Relaxed surfaces of Ca6TiO8 (Fm-3m)

Miller indices refer to the conventional cell with roughly a = 9.5 Å. A slab's termination, or an adsorbate's site, needn't be the most stable one. Unless it was free, the lattice is the bulk crystal's, which may come from another functional.

A (211) slab (24 Ca, 32 O and 4 Ti atoms), relaxed in RPBE:
60
Lattice="6.7806 0 0 0 16.6089 0 0 0 22.8495" pbc="T T F"
Ca 5.074 11.288 7.641
Ca 5.11 3.209 7.719
O 2.035 15.591 7.745
O 4.953 15.644 7.879
O 6.487 4.841 8.182
Ca 0.138 0.089 8.528
O 3.549 12.4 8.558
Ti 3.423 16.398 8.645
O 3.446 4.253 8.659
Ca 0.08 8.394 8.677
O 6.701 12.205 8.769
Ca 1.744 13.7 9.032
O 4.969 1.456 9.173
O 5.118 9.625 9.154
Ca 5.127 13.908 9.447
O 2.085 1.078 9.482
Ca 1.539 5.177 9.451
Ca 4.929 5.641 9.588
O 1.351 9.766 9.707
O 3.473 15.346 10.211
Ca 3.304 10.961 10.255
Ca 3.384 2.673 10.392
O 6.721 7 10.42
O 0.095 15.249 10.411
Ti 0.055 11.183 10.474
O 3.237 6.721 10.805
O 1.435 12.177 11.183
O 5.316 12.18 11.211
Ca 5.23 0.147 11.406
Ca 4.991 8.371 11.355
Ca 1.84 16.462 11.443
Ca 1.601 8.238 11.494
O 1.925 4.429 11.639
O 4.825 4.432 11.666
O 6.628 9.888 12.044
O 3.485 1.36 12.438
Ti 3.445 5.426 12.375
O 3.33 9.609 12.43
Ca 6.774 13.936 12.457
O 0.083 1.263 12.639
Ca 6.695 5.648 12.594
O 4.741 6.842 13.143
Ca 1.538 10.968 13.262
Ca 1.737 2.701 13.403
Ca 4.93 11.432 13.398
O 5.475 15.531 13.367
O 1.728 6.984 13.695
O 1.579 15.153 13.677
Ca 5.134 2.909 13.818
O 3.311 4.404 14.08
Ti 0.032 0.211 14.204
Ca 3.47 8.215 14.172
O 0.056 12.356 14.191
O 0.159 4.209 14.292
Ca 3.528 16.52 14.321
O 3.096 11.768 14.668
O 1.562 0.965 14.97
O 5.425 1.018 15.104
Ca 1.719 13.4 15.131
Ca 1.684 5.321 15.208

A (211) slab with H added as an adsorbate (24 Ca, 1 H, 32 O and 4 Ti atoms), relaxed in RPBE with the first 34 atoms held:
61
Lattice="6.7806 0 0 0 16.6089 0 0 0 22.8495" pbc="T T F"
Ca 5.074 11.288 6.391
Ca 5.11 3.209 6.469
O 2.035 15.591 6.495
O 4.953 15.644 6.629
O 6.487 4.841 6.932
Ca 0.138 0.089 7.278
O 3.549 12.4 7.308
O 3.446 4.253 7.409
Ca 0.08 8.394 7.427
Ti 3.423 16.398 7.395
O 6.701 12.205 7.519
Ca 1.744 13.7 7.782
O 4.969 1.456 7.923
O 5.118 9.625 7.904
O 2.085 1.078 8.232
Ca 1.539 5.177 8.201
Ca 5.127 13.908 8.197
Ca 4.929 5.641 8.338
O 1.351 9.766 8.457
Ca 3.304 10.961 9.005
O 3.473 15.346 8.961
Ca 3.384 2.673 9.142
O 6.721 7 9.17
Ti 0.055 11.183 9.224
O 0.095 15.249 9.161
O 3.237 6.721 9.555
O 1.435 12.177 9.933
O 5.316 12.18 9.961
Ca 4.991 8.371 10.105
Ca 5.23 0.147 10.156
Ca 1.601 8.238 10.244
Ca 1.84 16.462 10.193
O 1.925 4.429 10.389
O 4.825 4.432 10.416
O 6.649 9.926 10.858
Ti 3.439 5.476 11.145
Ca 0.093 13.9 11.067
O 3.441 1.33 11.25
Ca 6.696 5.629 11.328
O 3.353 9.668 11.306
O 0.131 1.176 11.636
O 4.772 6.822 11.866
O 1.956 14.867 11.938
Ca 1.704 2.832 11.981
Ca 1.558 11.063 12.062
Ca 5.025 11.4 12.085
O 5.471 15.437 12.24
O 1.838 6.848 12.278
Ca 5.081 2.926 12.633
O 3.278 4.364 12.831
O 0.045 12.429 12.893
O 0.177 4.154 13.045
Ca 3.496 8.114 13.002
Ca 3.366 16.348 13.032
Ti 6.5 0.085 13.145
O 3.131 11.995 13.618
O 5.151 1.014 13.933
Ca 1.436 13.869 13.851
Ca 1.679 5.355 13.988
O 1.124 16.175 14.231
H 3.372 11.645 14.49

A (211) slab with H added as an adsorbate (24 Ca, 1 H, 32 O and 4 Ti atoms), relaxed in RPBE with the first 34 atoms held:
61
Lattice="6.7806 0 0 0 16.6089 0 0 0 22.8495" pbc="T T F"
Ca 5.074 11.288 6.391
Ca 5.11 3.209 6.469
O 2.035 15.591 6.495
O 4.953 15.644 6.629
O 6.487 4.841 6.932
Ca 0.138 0.089 7.278
O 3.549 12.4 7.308
O 3.446 4.253 7.409
Ca 0.08 8.394 7.427
Ti 3.423 16.398 7.395
O 6.701 12.205 7.519
Ca 1.744 13.7 7.782
O 4.969 1.456 7.923
O 5.118 9.625 7.904
O 2.085 1.078 8.232
Ca 1.539 5.177 8.201
Ca 5.127 13.908 8.197
Ca 4.929 5.641 8.338
O 1.351 9.766 8.457
Ca 3.304 10.961 9.005
O 3.473 15.346 8.961
Ca 3.384 2.673 9.142
O 6.721 7 9.17
Ti 0.055 11.183 9.224
O 0.095 15.249 9.161
O 3.237 6.721 9.555
O 1.435 12.177 9.933
O 5.316 12.18 9.961
Ca 4.991 8.371 10.105
Ca 5.23 0.147 10.156
Ca 1.601 8.238 10.244
Ca 1.84 16.462 10.193
O 1.925 4.429 10.389
O 4.825 4.432 10.416
O 6.635 9.897 10.803
Ti 3.43 5.481 11.132
Ca 6.764 13.848 11.154
O 3.47 1.292 11.261
Ca 6.706 5.628 11.315
O 3.345 9.606 11.265
O 0.131 1.17 11.424
O 4.776 6.814 11.869
Ca 1.557 10.969 12.039
Ca 1.741 2.793 12.09
O 5.445 15.528 12.117
Ca 4.909 11.395 12.159
O 1.848 6.845 12.276
O 1.454 15.318 12.607
Ca 5.121 2.978 12.655
Ti 6.738 0.064 12.888
O 3.302 4.359 12.851
O 0.039 12.399 12.91
Ca 3.509 8.118 12.995
O 0.18 4.167 13.054
Ca 3.552 16.538 13.131
O 3.083 12.024 13.298
O 5.498 0.925 13.927
O 1.656 1.089 13.952
Ca 1.699 5.377 13.985
Ca 1.628 13.405 13.973
H 1.284 1.548 14.719

A (211) slab (24 Ca, 32 O and 4 Ti atoms), relaxed in RPBE with the first 34 atoms held:
60
Lattice="6.7806 0 0 0 16.6089 0 0 0 22.8495" pbc="T T F"
Ca 5.074 11.288 6.391
Ca 5.11 3.209 6.469
O 2.035 15.591 6.495
O 4.953 15.644 6.629
O 6.487 4.841 6.932
Ca 0.138 0.089 7.278
O 3.549 12.4 7.308
O 3.446 4.253 7.409
Ca 0.08 8.394 7.427
Ti 3.423 16.398 7.395
O 6.701 12.205 7.519
Ca 1.744 13.7 7.782
O 4.969 1.456 7.923
O 5.118 9.625 7.904
O 2.085 1.078 8.232
Ca 1.539 5.177 8.201
Ca 5.127 13.908 8.197
Ca 4.929 5.641 8.338
O 1.351 9.766 8.457
Ca 3.304 10.961 9.005
O 3.473 15.346 8.961
Ca 3.384 2.673 9.142
O 6.721 7 9.17
Ti 0.055 11.183 9.224
O 0.095 15.249 9.161
O 3.237 6.721 9.555
O 1.435 12.177 9.933
O 5.316 12.18 9.961
Ca 4.991 8.371 10.105
Ca 5.23 0.147 10.156
Ca 1.601 8.238 10.244
Ca 1.84 16.462 10.193
O 1.925 4.429 10.389
O 4.825 4.432 10.416
O 6.643 9.867 10.776
Ti 3.469 5.459 11.137
Ca 0.125 13.892 11.093
O 3.454 1.368 11.245
O 3.308 9.603 11.188
Ca 6.688 5.659 11.365
O 0.123 1.19 11.632
O 4.726 6.824 11.912
O 1.985 14.898 11.91
Ca 1.704 2.807 11.973
Ca 1.494 11.021 12.078
Ca 4.844 11.629 12.21
O 5.474 15.438 12.211
O 1.751 6.947 12.441
Ca 5.097 2.855 12.616
O 3.291 4.359 12.825
Ca 3.458 8.271 12.924
O 0.018 12.455 12.907
Ca 3.369 16.322 13.043
Ti 6.541 0.044 13.141
O 0.177 4.162 13.051
O 3.028 11.825 13.475
Ca 1.657 13.639 13.813
O 5.196 0.993 13.938
Ca 1.703 5.315 13.964
O 1.188 16.201 14.205
